Relaxed structures: Cmcm CaPtO3(010) on P63/mmc MoTe2(0001)

2 cells of CaPtO3(010) on 4 of MoTe2(0001), with [100] along [1-100]; the film is strained by −2.3% and −3.6% in the plane and +3.0% along its normal. The learned potential PET-MAD placed the film on the substrate, for up to three pairs of terminations. DFT then relaxed up to 6 Å on each side of the interface, with the rest of the substrate held and the rest of the film rigid, and the same atoms of each slab alone.

The strained slab of Cmcm CaPtO3(010) alone (20 Ca, 60 O and 20 Pt atoms), relaxed in r2SCAN+rVV10:
100
Lattice="0 6.1415 0 -7.0916 0 0 0 0 38.4" pbc="T T F"
Ca -0.914 0.612 6.846
Ca -0.913 3.683 6.846
O -5.915 0.612 7.766
O -3.005 0.612 7.766
O -5.915 3.683 7.766
O -3.005 3.682 7.765
O -0.914 2.147 8.245
O -0.914 5.218 8.245
Pt -6.192 2.147 9.058
Pt -2.727 2.147 9.058
Pt -6.192 5.218 9.058
Pt -2.727 5.218 9.058
O -4.46 2.147 9.944
O -4.46 5.218 9.944
O -6.551 0.612 10.365
O -2.369 0.612 10.365
O -6.551 3.683 10.365
O -2.369 3.682 10.365
Ca -4.46 0.612 11.63
Ca -0.914 2.147 11.559
Ca -4.46 3.683 11.63
Ca -0.914 5.218 11.559
O -3.031 2.144 12.835
O -5.888 2.152 12.836
O -5.888 5.223 12.836
O -3.031 5.215 12.835
O -0.913 0.611 13.241
O -0.913 3.682 13.241
Pt -6.232 0.612 14.13
Pt -2.686 0.614 14.13
Pt -6.232 3.683 14.13
Pt -2.686 3.684 14.13
O -4.459 0.617 15.016
O -4.459 3.688 15.016
O -6.578 2.143 15.423
O -2.344 2.154 15.425
O -6.578 5.214 15.423
O -2.344 5.225 15.425
Ca -0.916 0.612 16.645
Ca -0.916 3.683 16.645
Ca -4.46 2.151 16.686
Ca -4.46 5.222 16.686
O -5.888 0.617 17.908
O -3.031 0.609 17.907
O -5.888 3.687 17.908
O -3.031 3.68 17.907
O -0.913 2.147 18.313
O -0.913 5.217 18.313
Pt -6.232 2.148 19.201
Pt -2.686 2.149 19.202
Pt -6.232 5.218 19.201
Pt -2.686 5.22 19.202
O -4.459 2.153 20.088
O -4.459 5.223 20.088
O -6.578 0.608 20.495
O -2.344 0.619 20.497
O -6.578 3.678 20.495
O -2.344 3.69 20.497
Ca -0.916 2.148 21.717
Ca -0.916 5.219 21.717
Ca -4.46 0.616 21.758
Ca -4.46 3.687 21.758
O -3.031 2.144 22.978
O -5.888 2.152 22.98
O -5.888 5.223 22.98
O -3.031 5.215 22.978
O -0.913 0.611 23.384
O -0.913 3.682 23.384
Pt -6.232 0.612 24.273
Pt -2.686 0.614 24.273
Pt -6.232 3.683 24.273
Pt -2.686 3.684 24.273
O -4.459 0.617 25.16
O -4.459 3.688 25.16
O -6.578 2.143 25.567
O -2.344 2.154 25.569
O -6.578 5.214 25.567
O -2.344 5.225 25.569
Ca -0.916 0.613 26.789
Ca -4.461 2.152 26.847
Ca -0.916 3.683 26.789
Ca -4.461 5.223 26.847
O -5.918 0.614 28.039
O -3.003 0.614 28.04
O -5.918 3.685 28.039
O -3.003 3.685 28.04
O -0.912 2.148 28.475
O -0.912 5.218 28.475
Pt -6.271 2.149 29.353
Pt -2.647 2.15 29.352
Pt -6.271 5.22 29.353
Pt -2.647 5.22 29.352
O -4.458 2.148 30.168
O -4.458 5.219 30.168
O -6.542 0.614 30.642
O -2.384 0.615 30.642
O -6.542 3.684 30.642
O -2.384 3.686 30.642
Ca -4.46 0.614 31.582
Ca -4.46 3.684 31.582

The interface (20 Ca, 16 Mo, 60 O, 20 Pt and 32 Te atoms), relaxed in r2SCAN+rVV10:
148
Lattice="0 6.1415 0 -7.0916 0 0 0 0 67.2" pbc="T T F"
Te -5.324 1.024 7.591
Te -1.778 1.024 7.591
Te -3.551 4.094 7.591
Te -0.005 4.094 7.591
Mo -3.553 2.048 9.381
Mo -0.007 2.048 9.381
Mo -5.326 5.119 9.381
Mo -1.78 5.119 9.381
Te -5.325 1.024 11.175
Te -1.779 1.024 11.175
Te -3.552 4.094 11.175
Te -0.006 4.094 11.175
Te -3.546 2.047 14.653
Te 0 2.047 14.653
Te -5.319 5.118 14.653
Te -1.773 5.118 14.653
Mo -5.319 1.024 16.448
Mo -1.773 1.024 16.448
Mo -3.546 4.094 16.448
Mo 0 4.094 16.448
Te -3.546 2.047 18.243
Te 0 2.047 18.243
Te -5.319 5.118 18.243
Te -1.773 5.118 18.243
Te -5.319 1.024 21.772
Te -1.773 1.024 21.772
Te -3.546 4.094 21.772
Te 0 4.094 21.772
Mo -3.546 2.047 23.568
Mo 0 2.047 23.568
Mo -5.319 5.118 23.568
Mo -1.773 5.118 23.568
Te -5.319 1.024 25.363
Te -1.773 1.024 25.363
Te -3.546 4.094 25.363
Te 0 4.094 25.363
Te -7.089 2.063 28.806
Te -1.742 5.133 28.806
Te -3.514 2.055 28.852
Te -5.317 5.126 28.85
Mo -1.707 1.001 30.637
Mo -5.349 1.068 30.615
Mo -3.483 4.141 30.615
Mo -0.03 4.072 30.638
Te -3.521 2.06 32.35
Te -5.309 5.131 32.353
Te -7.084 2.057 32.47
Te -1.746 5.128 32.469
Ca -4.404 0.6 35.169
Ca -4.39 3.671 35.168
O -5.802 2.139 36.036
O -2.985 2.136 36.04
O -5.809 5.207 36.04
O -2.991 5.21 36.036
O -0.851 0.602 36.404
O -0.851 3.673 36.404
Pt -6.231 0.602 37.311
Pt -2.563 0.603 37.311
Pt -6.23 3.674 37.311
Pt -2.563 3.673 37.31
O -4.397 0.603 38.175
O -4.397 3.674 38.175
O -6.554 2.138 38.597
O -2.239 2.138 38.596
O -6.554 5.209 38.597
O -2.239 5.208 38.598
Ca -0.851 0.602 39.835
Ca -4.398 2.138 39.831
Ca -0.85 3.673 39.835
Ca -4.396 5.209 39.831
O -5.825 0.607 41.08
O -2.968 0.6 41.078
O -5.825 3.678 41.08
O -2.968 3.67 41.078
O -0.85 2.137 41.485
O -0.85 5.208 41.485
Pt -6.169 2.138 42.373
Pt -2.623 2.14 42.374
Pt -6.169 5.209 42.373
Pt -2.623 5.21 42.374
O -4.396 2.143 43.26
O -4.396 5.214 43.26
O -6.515 0.598 43.666
O -2.281 0.61 43.669
O -6.515 3.669 43.666
O -2.281 3.68 43.669
Ca -4.397 0.607 44.929
Ca -0.853 2.139 44.889
Ca -4.397 3.677 44.929
Ca -0.853 5.209 44.889
O -5.825 2.143 46.152
O -2.968 2.135 46.15
O -5.825 5.213 46.152
O -2.968 5.206 46.15
O -0.85 0.602 46.556
O -0.85 3.673 46.556
Pt -6.169 0.603 47.445
Pt -2.623 0.604 47.445
Pt -6.169 3.674 47.445
Pt -2.623 3.675 47.445
O -4.396 0.608 48.332
O -4.396 3.679 48.332
O -6.515 2.134 48.738
O -2.281 2.145 48.741
O -6.515 5.205 48.738
O -2.281 5.216 48.741
Ca -0.853 0.603 49.96
Ca -4.397 2.142 50.001
Ca -0.853 3.674 49.96
Ca -4.397 5.213 50.001
O -5.825 0.607 51.224
O -2.968 0.6 51.222
O -5.825 3.678 51.224
O -2.968 3.67 51.222
O -0.85 2.137 51.628
O -0.85 5.208 51.628
Pt -6.169 2.138 52.517
Pt -2.623 2.14 52.517
Pt -6.169 5.209 52.517
Pt -2.623 5.21 52.517
O -4.396 2.143 53.404
O -4.396 5.214 53.404
O -6.515 0.598 53.81
O -2.281 0.61 53.812
O -6.515 3.669 53.81
O -2.281 3.68 53.812
Ca -4.398 0.607 55.033
Ca -4.398 3.678 55.033
Ca -0.853 2.139 55.063
Ca -0.853 5.21 55.063
O -5.788 2.141 56.309
O -3.007 2.141 56.309
O -5.788 5.212 56.309
O -3.007 5.212 56.309
O -0.852 0.602 56.734
O -0.852 3.673 56.734
Pt -6.103 0.606 57.582
Pt -2.692 0.606 57.583
Pt -6.103 3.677 57.582
Pt -2.692 3.676 57.583
O -4.398 0.607 58.477
O -4.398 3.677 58.477
O -6.529 2.142 58.874
O -2.27 2.143 58.879
O -6.529 5.213 58.874
O -2.27 5.214 58.879
Ca -0.852 0.608 59.628
Ca -0.852 3.679 59.628

The strained slab of Cmcm CaPtO3(010) alone (20 Ca, 60 O and 20 Pt atoms), relaxed in r2SCAN+rVV10:
100
Lattice="0 6.1415 0 -7.0916 0 0 0 0 38.4" pbc="T T F"
Ca -4.395 0.608 7.023
Ca -4.395 3.679 7.023
O -5.811 2.144 7.772
O -2.979 2.143 7.772
O -5.811 5.215 7.772
O -2.979 5.214 7.772
O -0.849 0.609 8.142
O -0.849 3.68 8.142
Pt -6.243 0.609 9.065
Pt -2.546 0.608 9.065
Pt -6.243 3.679 9.065
Pt -2.546 3.679 9.065
O -4.395 0.608 9.933
O -4.395 3.679 9.933
O -6.558 2.144 10.345
O -2.232 2.143 10.345
O -6.558 5.215 10.344
O -2.232 5.214 10.344
Ca -0.849 0.608 11.599
Ca -4.395 2.144 11.58
Ca -0.849 3.678 11.599
Ca -4.395 5.215 11.58
O -5.823 0.612 12.835
O -2.966 0.605 12.833
O -5.823 3.683 12.835
O -2.966 3.675 12.833
O -0.848 2.142 13.239
O -0.848 5.213 13.239
Pt -6.168 2.143 14.128
Pt -2.621 2.145 14.128
Pt -6.168 5.214 14.128
Pt -2.621 5.215 14.128
O -4.394 2.148 15.015
O -4.394 5.219 15.015
O -6.513 0.603 15.421
O -2.279 0.615 15.423
O -6.513 3.674 15.421
O -2.279 3.685 15.423
Ca -0.851 2.144 16.643
Ca -0.851 5.214 16.643
Ca -4.395 0.612 16.684
Ca -4.395 3.683 16.684
O -5.823 2.148 17.906
O -2.966 2.14 17.905
O -5.823 5.218 17.906
O -2.966 5.211 17.905
O -0.848 0.607 18.311
O -0.848 3.678 18.311
Pt -6.168 0.608 19.2
Pt -2.621 0.609 19.2
Pt -6.168 3.679 19.2
Pt -2.621 3.68 19.2
O -4.394 0.613 20.087
O -4.394 3.684 20.087
O -6.513 2.139 20.493
O -2.279 2.15 20.495
O -6.513 5.21 20.493
O -2.279 5.221 20.495
Ca -0.851 0.608 21.715
Ca -0.851 3.679 21.715
Ca -4.395 2.147 21.756
Ca -4.395 5.218 21.756
O -5.823 0.612 22.978
O -2.966 0.605 22.977
O -5.823 3.683 22.978
O -2.966 3.675 22.977
O -0.848 2.142 23.383
O -0.848 5.213 23.383
Pt -6.168 2.143 24.272
Pt -2.621 2.145 24.272
Pt -6.168 5.214 24.272
Pt -2.621 5.215 24.272
O -4.394 2.148 25.158
O -4.394 5.219 25.158
O -6.513 0.603 25.565
O -2.279 0.615 25.567
O -6.513 3.674 25.565
O -2.279 3.685 25.567
Ca -4.396 0.612 26.788
Ca -0.851 2.144 26.817
Ca -4.396 3.683 26.788
Ca -0.851 5.215 26.817
O -5.786 2.146 28.064
O -3.005 2.147 28.063
O -5.786 5.217 28.064
O -3.005 5.217 28.063
O -0.85 0.607 28.488
O -0.85 3.678 28.488
Pt -6.101 0.611 29.337
Pt -2.691 0.611 29.337
Pt -6.101 3.682 29.337
Pt -2.691 3.682 29.337
O -4.396 0.612 30.231
O -4.396 3.683 30.231
O -6.527 2.147 30.629
O -2.268 2.148 30.634
O -6.527 5.218 30.629
O -2.268 5.219 30.634
Ca -0.85 0.613 31.383
Ca -0.85 3.684 31.383

The interface (20 Ca, 16 Mo, 60 O, 20 Pt and 32 Te atoms), relaxed in r2SCAN+rVV10:
148
Lattice="0 6.1415 0 -7.0916 0 0 0 0 69.12" pbc="T T F"
Te -5.324 1.024 7.103
Te -1.778 1.024 7.103
Te -3.551 4.094 7.103
Te -0.005 4.094 7.103
Mo -3.553 2.048 8.892
Mo -0.007 2.048 8.892
Mo -5.326 5.119 8.892
Mo -1.78 5.119 8.892
Te -5.325 1.024 10.686
Te -1.779 1.024 10.686
Te -3.552 4.094 10.686
Te -0.006 4.094 10.686
Te -3.546 2.047 14.164
Te 0 2.047 14.164
Te -5.319 5.118 14.164
Te -1.773 5.118 14.164
Mo -5.319 1.024 15.959
Mo -1.773 1.024 15.959
Mo -3.546 4.094 15.959
Mo 0 4.094 15.959
Te -3.546 2.047 17.755
Te 0 2.047 17.755
Te -5.319 5.118 17.755
Te -1.773 5.118 17.755
Te -5.319 1.024 21.284
Te -1.773 1.024 21.284
Te -3.546 4.094 21.284
Te 0 4.094 21.284
Mo -3.546 2.047 23.079
Mo 0 2.047 23.079
Mo -5.319 5.118 23.079
Mo -1.773 5.118 23.079
Te -5.319 1.024 24.874
Te -1.773 1.024 24.874
Te -3.546 4.094 24.874
Te 0 4.094 24.874
Te -7.07 2.078 28.343
Te -1.75 5.146 28.34
Te -3.518 2.076 28.357
Te -5.306 5.147 28.352
Mo -1.732 1.039 30.14
Mo -5.307 1.056 30.139
Mo -7.084 4.116 30.142
Mo -3.519 4.141 30.139
Te -3.512 2.081 31.897
Te -5.31 5.148 31.928
Te -7.064 2.074 31.954
Te -1.755 5.145 31.956
O -3.814 0.549 34.418
O -3.819 3.623 34.42
Pt -4.127 2.087 35.59
Pt -4.144 5.156 35.585
O -2.452 2.085 36.592
O -2.473 5.155 36.586
O -4.77 0.558 36.89
O -4.771 3.615 36.892
Ca -2.656 0.549 38.113
Ca -5.991 2.086 38.069
Ca -2.656 3.621 38.114
Ca -5.978 5.157 38.067
O -1.118 2.09 39.267
O -1.117 5.161 39.266
O -3.995 2.084 39.368
O -3.993 5.154 39.369
O -6.117 0.55 39.714
O -6.117 3.622 39.714
Pt -4.35 0.548 40.632
Pt -0.798 0.555 40.595
Pt -4.35 3.619 40.632
Pt -0.798 3.626 40.595
O -2.576 0.556 41.499
O -2.576 3.626 41.499
O -4.695 2.081 41.906
O -0.461 2.093 41.908
O -4.695 5.152 41.906
O -0.461 5.163 41.908
Ca -6.124 0.551 43.128
Ca -6.124 3.622 43.128
Ca -2.577 2.09 43.169
Ca -2.577 5.16 43.169
O -1.148 0.547 44.39
O -4.005 0.555 44.391
O -4.005 3.626 44.391
O -1.148 3.618 44.39
O -6.122 2.085 44.796
O -6.122 5.156 44.796
Pt -4.349 2.086 45.685
Pt -0.803 2.087 45.685
Pt -4.349 5.157 45.685
Pt -0.803 5.158 45.685
O -2.576 2.091 46.571
O -2.576 5.162 46.571
O -4.695 0.546 46.978
O -0.461 0.557 46.98
O -4.695 3.617 46.978
O -0.461 3.628 46.98
Ca -2.577 0.554 48.241
Ca -6.124 2.086 48.2
Ca -2.577 3.625 48.241
Ca -6.124 5.157 48.2
O -4.005 2.09 49.463
O -1.148 2.083 49.462
O -4.005 5.161 49.463
O -1.148 5.153 49.462
O -6.122 0.55 49.868
O -6.122 3.62 49.868
Pt -4.349 0.551 50.757
Pt -0.803 0.552 50.757
Pt -4.349 3.621 50.757
Pt -0.803 3.623 50.757
O -2.576 0.556 51.643
O -2.576 3.626 51.643
O -4.695 2.081 52.05
O -4.695 5.152 52.05
O -0.461 2.093 52.052
O -0.461 5.163 52.052
Ca -6.124 0.551 53.272
Ca -2.577 2.09 53.313
Ca -6.124 3.622 53.272
Ca -2.577 5.16 53.313
O -1.148 0.547 54.534
O -4.005 0.555 54.535
O -4.005 3.626 54.535
O -1.148 3.618 54.534
O -6.122 2.085 54.94
O -6.122 5.156 54.94
Pt -4.346 2.089 55.841
Pt -0.801 2.084 55.805
Pt -4.346 5.16 55.841
Pt -0.801 5.155 55.805
O -2.57 2.087 56.72
O -2.57 5.158 56.72
O -0.447 0.55 57.075
O -0.447 3.62 57.075
O -4.657 0.554 57.167
O -4.657 3.624 57.167
Ca -2.436 0.552 58.345
Ca -6.205 2.084 58.324
Ca -2.436 3.623 58.345
Ca -6.205 5.155 58.324
O -1.221 2.09 59.573
O -1.221 5.16 59.573
O -5.985 0.548 59.873
O -5.985 3.618 59.873
Pt -0.583 0.556 60.867
Pt -0.583 3.627 60.867
O -0.395 2.088 62.037
O -0.395 5.159 62.037

The strained slab of Cmcm CaPtO3(010) alone (20 Ca, 60 O and 20 Pt atoms), relaxed in r2SCAN+rVV10:
100
Lattice="0 6.1415 0 -7.0916 0 0 0 0 40.96" pbc="T T F"
O -3.892 0.55 6.663
O -3.892 3.621 6.663
Pt -4.147 2.087 7.833
Pt -4.147 5.157 7.833
O -2.483 2.084 8.846
O -2.483 5.154 8.846
O -4.761 0.55 9.158
O -4.761 3.621 9.158
Ca -5.972 2.085 10.316
Ca -5.972 5.156 10.316
Ca -2.661 0.549 10.361
Ca -2.661 3.62 10.361
O -1.119 2.089 11.537
O -1.119 5.16 11.537
O -3.994 2.083 11.632
O -3.994 5.154 11.632
O -6.119 0.55 11.973
O -6.119 3.62 11.973
Pt -4.352 0.547 12.892
Pt -0.799 0.554 12.856
Pt -4.352 3.618 12.892
Pt -0.799 3.625 12.856
O -2.578 0.555 13.759
O -2.578 3.625 13.759
O -4.697 2.08 14.166
O -0.463 2.092 14.168
O -4.697 5.151 14.166
O -0.463 5.162 14.168
Ca -6.127 0.55 15.388
Ca -2.579 2.089 15.429
Ca -6.127 3.62 15.388
Ca -2.579 5.16 15.429
O -1.15 0.546 16.65
O -1.15 3.617 16.65
O -4.007 0.554 16.651
O -4.007 3.625 16.651
O -6.124 2.084 17.056
O -6.124 5.155 17.056
Pt -4.351 2.085 17.945
Pt -0.805 2.086 17.945
Pt -4.351 5.156 17.945
Pt -0.805 5.157 17.945
O -2.578 2.09 18.831
O -2.578 5.161 18.831
O -4.697 0.545 19.238
O -0.463 0.556 19.24
O -4.697 3.616 19.238
O -0.463 3.627 19.24
Ca -2.579 0.553 20.501
Ca -6.127 2.085 20.46
Ca -2.579 3.624 20.501
Ca -6.127 5.156 20.46
O -4.007 2.089 21.723
O -1.15 2.082 21.721
O -4.007 5.16 21.723
O -1.15 5.152 21.721
O -6.124 0.549 22.128
O -6.124 3.619 22.128
Pt -4.351 0.55 23.016
Pt -0.805 0.551 23.017
Pt -4.351 3.62 23.016
Pt -0.805 3.622 23.017
O -2.578 0.555 23.903
O -2.578 3.625 23.903
O -4.697 2.08 24.309
O -0.463 2.092 24.312
O -4.697 5.151 24.309
O -0.463 5.162 24.312
Ca -6.127 0.55 25.532
Ca -6.127 3.62 25.532
Ca -2.579 2.089 25.572
Ca -2.579 5.16 25.572
O -1.15 0.546 26.793
O -4.007 0.554 26.795
O -4.007 3.625 26.795
O -1.15 3.617 26.793
O -6.124 2.084 27.199
O -6.124 5.155 27.199
Pt -4.348 2.088 28.101
Pt -0.803 2.083 28.065
Pt -4.348 5.159 28.101
Pt -0.803 5.154 28.065
O -2.572 2.086 28.98
O -2.572 5.157 28.98
O -0.449 0.549 29.335
O -0.449 3.619 29.335
O -4.659 0.553 29.427
O -4.659 3.623 29.427
Ca -2.438 0.551 30.605
Ca -6.207 2.083 30.584
Ca -2.438 3.622 30.605
Ca -6.207 5.154 30.584
O -1.223 2.089 31.832
O -1.223 5.159 31.832
O -5.987 0.547 32.133
O -5.987 3.617 32.133
Pt -0.585 0.555 33.127
Pt -0.585 3.626 33.127
O -0.397 2.087 34.297
O -0.397 5.158 34.297
